Relaxed structures from a DFT study of SiN adsorbed on Si-terminated CoSi2(111)

They can include metastable forms and reference structures, such as a clean host or a free molecule. Learned potentials proposed many of the starting structures, and made any amorphous part.

A slab (Co36NSi73), relaxed in rev-vdW-DF2 with the first 54 atoms held:
110
Lattice="11.3475 0 0 -5.6737 9.8272 0 0 0 25" pbc="T T F"
Si 0 2.184 6
Si 3.783 2.184 6
Si 7.565 2.184 6
Si -1.891 5.46 6
Si 1.891 5.46 6
Si 5.674 5.46 6
Si -3.782 8.735 6
Si 0 8.735 6
Si 3.783 8.735 6
Co 1.891 1.092 6.772
Co 5.674 1.092 6.772
Co 9.456 1.092 6.772
Co 0 4.368 6.772
Co 3.783 4.368 6.772
Co 7.565 4.368 6.772
Co -1.891 7.643 6.772
Co 1.891 7.643 6.772
Co 5.674 7.643 6.772
Si 0 0 7.544
Si 3.783 0 7.544
Si 7.565 0 7.544
Si -1.891 3.276 7.544
Si 1.891 3.276 7.544
Si 5.674 3.276 7.544
Si -3.783 6.552 7.544
Si 0 6.552 7.544
Si 3.783 6.552 7.544
Si 1.891 1.092 9.088
Si 5.674 1.092 9.088
Si 9.456 1.092 9.088
Si 0 4.368 9.088
Si 3.783 4.368 9.088
Si 7.565 4.368 9.088
Si -1.891 7.643 9.088
Si 1.891 7.643 9.088
Si 5.674 7.643 9.088
Co 0 0 9.861
Co 3.783 0 9.861
Co 7.565 0 9.861
Co -1.891 3.276 9.861
Co 1.891 3.276 9.861
Co 5.674 3.276 9.861
Co -3.783 6.552 9.861
Co 0 6.552 9.861
Co 3.783 6.552 9.861
Si 0 2.184 10.633
Si 3.783 2.184 10.633
Si 7.565 2.184 10.633
Si -1.891 5.46 10.633
Si 1.891 5.46 10.633
Si 5.674 5.46 10.633
Si -3.782 8.735 10.633
Si 0 8.735 10.633
Si 3.783 8.735 10.633
Si -1.859 3.254 12.191
Si 1.918 3.264 12.195
Si 5.712 3.255 12.194
Si -3.752 6.53 12.188
Si 0.031 6.535 12.19
Si 3.807 6.535 12.195
Si -5.646 9.812 12.186
Si -1.856 9.813 12.188
Si 1.927 9.811 12.191
Co 0.028 2.169 12.944
Co 3.813 2.173 12.932
Co 7.597 2.166 12.949
Co -1.862 5.442 12.939
Co 5.699 5.44 12.932
Co -3.752 8.719 12.931
Co 0.031 8.72 12.939
Co 3.811 8.72 12.944
Co 1.912 5.449 12.95
Si 1.914 1.077 13.697
Si 5.698 1.08 13.71
Si 9.482 1.078 13.739
Si 0.018 4.348 13.729
Si 3.802 4.357 13.715
Si 7.588 4.354 13.71
Si -1.861 7.627 13.698
Si 1.918 7.639 13.729
Si 5.699 7.632 13.698
Si 3.799 2.176 15.243
Si 5.69 5.451 15.244
Si -3.717 8.698 15.228
Si 0.026 2.146 15.254
Si 7.618 2.154 15.264
Si -1.871 5.443 15.25
Si 1.897 5.457 15.27
Si 0.025 8.727 15.25
Si 3.829 8.733 15.254
Co 1.917 1.064 15.994
Co 5.688 1.1 16.012
Co 0.009 4.326 16.042
Co 3.792 4.364 16.02
Co 7.567 4.352 16.012
Co -1.844 7.617 16.007
Co 5.712 7.636 15.995
Co 1.933 7.658 16.043
Co 9.494 1.07 16.066
Si 1.916 3.256 16.681
Si 5.668 3.28 16.67
Si -3.757 6.542 16.673
Si 0.035 6.533 16.702
Si 3.812 6.541 16.683
Si -1.869 9.812 16.672
Si -1.913 3.339 16.754
Si -5.529 9.745 16.814
Si 1.825 9.816 16.754
N 10.357 0.572 17.889
Si 8.985 1.363 18.439

A slab (Co36NSi73), relaxed in rev-vdW-DF2 with the first 54 atoms held:
110
Lattice="11.3475 0 0 -5.6737 9.8272 0 0 0 25" pbc="T T F"
Si 0 2.184 6
Si 3.783 2.184 6
Si 7.565 2.184 6
Si -1.891 5.46 6
Si 1.891 5.46 6
Si 5.674 5.46 6
Si -3.782 8.735 6
Si 0 8.735 6
Si 3.783 8.735 6
Co 1.891 1.092 6.772
Co 5.674 1.092 6.772
Co 9.456 1.092 6.772
Co 0 4.368 6.772
Co 3.783 4.368 6.772
Co 7.565 4.368 6.772
Co -1.891 7.643 6.772
Co 1.891 7.643 6.772
Co 5.674 7.643 6.772
Si 0 0 7.544
Si 3.783 0 7.544
Si 7.565 0 7.544
Si -1.891 3.276 7.544
Si 1.891 3.276 7.544
Si 5.674 3.276 7.544
Si -3.783 6.552 7.544
Si 0 6.552 7.544
Si 3.783 6.552 7.544
Si 1.891 1.092 9.088
Si 5.674 1.092 9.088
Si 9.456 1.092 9.088
Si 0 4.368 9.088
Si 3.783 4.368 9.088
Si 7.565 4.368 9.088
Si -1.891 7.643 9.088
Si 1.891 7.643 9.088
Si 5.674 7.643 9.088
Co 0 0 9.861
Co 3.783 0 9.861
Co 7.565 0 9.861
Co -1.891 3.276 9.861
Co 1.891 3.276 9.861
Co 5.674 3.276 9.861
Co -3.783 6.552 9.861
Co 0 6.552 9.861
Co 3.783 6.552 9.861
Si 0 2.184 10.633
Si 3.783 2.184 10.633
Si 7.565 2.184 10.633
Si -1.891 5.46 10.633
Si 1.891 5.46 10.633
Si 5.674 5.46 10.633
Si -3.782 8.735 10.633
Si 0 8.735 10.633
Si 3.783 8.735 10.633
Si -1.867 3.253 12.191
Si 1.913 3.253 12.193
Si 5.706 3.264 12.194
Si -3.754 6.533 12.191
Si 0.027 6.529 12.187
Si 3.818 6.534 12.195
Si -5.651 9.81 12.19
Si -1.867 9.811 12.189
Si 1.92 9.811 12.186
Co 0.02 2.166 12.945
Co 3.807 2.172 12.933
Co 7.589 2.168 12.945
Co -1.868 5.439 12.94
Co 1.92 5.44 12.931
Co -3.762 8.72 12.938
Co 0.022 8.716 12.934
Co 3.808 8.719 12.944
Co 5.708 5.449 12.952
Si 1.91 1.08 13.706
Si 5.694 1.076 13.699
Si 9.475 1.077 13.738
Si 7.59 4.346 13.732
Si 0.022 4.353 13.709
Si 3.807 4.357 13.715
Si -1.879 7.626 13.697
Si 1.911 7.631 13.699
Si 5.69 7.639 13.729
Si 3.812 2.173 15.243
Si 1.92 5.449 15.24
Si -3.763 8.722 15.248
Si -0.024 8.695 15.229
Si 7.578 2.143 15.254
Si -0.01 2.153 15.26
Si -1.869 5.44 15.251
Si 5.712 5.454 15.271
Si 3.781 8.73 15.255
Co 1.918 1.096 16.007
Co 5.688 1.058 15.998
Co 7.596 4.32 16.045
Co 0.041 4.35 16.011
Co 3.815 4.361 16.02
Co -1.899 7.613 16.005
Co 1.893 7.633 15.997
Co 5.674 7.654 16.04
Co 9.456 1.07 16.062
Si 1.927 3.275 16.66
Si 5.68 3.253 16.689
Si 0.004 6.536 16.671
Si 3.783 6.539 16.68
Si 7.559 6.526 16.705
Si -5.576 9.816 16.743
Si -1.886 9.807 16.67
Si -1.832 3.338 16.752
Si 1.782 9.739 16.819
N 8.592 0.568 17.89
Si 9.97 1.356 18.43

A slab (Co36NSi73), relaxed in rev-vdW-DF2 with the first 54 atoms held:
110
Lattice="11.3475 0 0 -5.6737 9.8272 0 0 0 25" pbc="T T F"
Si 0 2.184 6
Si 3.783 2.184 6
Si 7.565 2.184 6
Si -1.891 5.46 6
Si 1.891 5.46 6
Si 5.674 5.46 6
Si -3.782 8.735 6
Si 0 8.735 6
Si 3.783 8.735 6
Co 1.891 1.092 6.772
Co 5.674 1.092 6.772
Co 9.456 1.092 6.772
Co 0 4.368 6.772
Co 3.783 4.368 6.772
Co 7.565 4.368 6.772
Co -1.891 7.643 6.772
Co 1.891 7.643 6.772
Co 5.674 7.643 6.772
Si 0 0 7.544
Si 3.783 0 7.544
Si 7.565 0 7.544
Si -1.891 3.276 7.544
Si 1.891 3.276 7.544
Si 5.674 3.276 7.544
Si -3.783 6.552 7.544
Si 0 6.552 7.544
Si 3.783 6.552 7.544
Si 1.891 1.092 9.088
Si 5.674 1.092 9.088
Si 9.456 1.092 9.088
Si 0 4.368 9.088
Si 3.783 4.368 9.088
Si 7.565 4.368 9.088
Si -1.891 7.643 9.088
Si 1.891 7.643 9.088
Si 5.674 7.643 9.088
Co 0 0 9.861
Co 3.783 0 9.861
Co 7.565 0 9.861
Co -1.891 3.276 9.861
Co 1.891 3.276 9.861
Co 5.674 3.276 9.861
Co -3.783 6.552 9.861
Co 0 6.552 9.861
Co 3.783 6.552 9.861
Si 0 2.184 10.633
Si 3.783 2.184 10.633
Si 7.565 2.184 10.633
Si -1.891 5.46 10.633
Si 1.891 5.46 10.633
Si 5.674 5.46 10.633
Si -3.782 8.735 10.633
Si 0 8.735 10.633
Si 3.783 8.735 10.633
Si -1.871 3.267 12.185
Si 1.91 3.263 12.185
Si 5.687 3.263 12.178
Si -3.766 6.538 12.171
Si 0.02 6.533 12.192
Si 3.794 6.54 12.176
Si -5.65 9.809 12.19
Si -1.895 9.82 12.198
Si 1.924 9.818 12.195
Co 0.018 2.169 12.929
Co 7.58 2.185 12.944
Co 1.917 5.444 12.949
Co -1.879 5.45 12.944
Co 5.681 5.451 12.907
Co 0.015 8.729 12.916
Co 3.799 2.188 12.962
Co -3.784 8.703 12.981
Co 3.818 8.711 12.962
Si 1.901 1.082 13.717
Si 5.687 1.089 13.708
Si 9.473 1.083 13.704
Si 0.014 4.353 13.707
Si 7.585 4.36 13.722
Si -1.872 7.635 13.718
Si 1.903 7.635 13.706
Si 3.774 4.351 13.766
Si 5.684 7.621 13.778
Si 5.663 5.396 15.082
Si 0.004 2.174 15.244
Si 7.601 2.194 15.241
Si -1.893 5.447 15.244
Si 0.013 8.763 15.209
Si 3.791 2.205 15.28
Si 1.905 5.44 15.255
Si -3.811 8.693 15.296
Si 3.818 8.71 15.273
Co 1.895 1.067 16.02
Co 5.685 1.094 16.019
Co 9.467 1.07 16.01
Co -0.003 4.37 16.015
Co -1.826 7.674 16.03
Co 1.855 7.673 16.009
Co 7.502 4.404 16.087
Co 3.784 4.407 16.175
Co 5.682 7.485 16.206
Si 3.797 0.014 16.665
Si 7.562 0.013 16.683
Si 1.835 3.242 16.694
Si 9.455 3.268 16.681
Si 0.012 6.543 16.675
Si 3.613 6.643 16.748
Si 5.674 9.813 16.712
Si -3.532 6.61 16.821
Si 5.751 3.091 16.899
Si 5.841 5.535 17.487
N 4.854 4.172 17.947
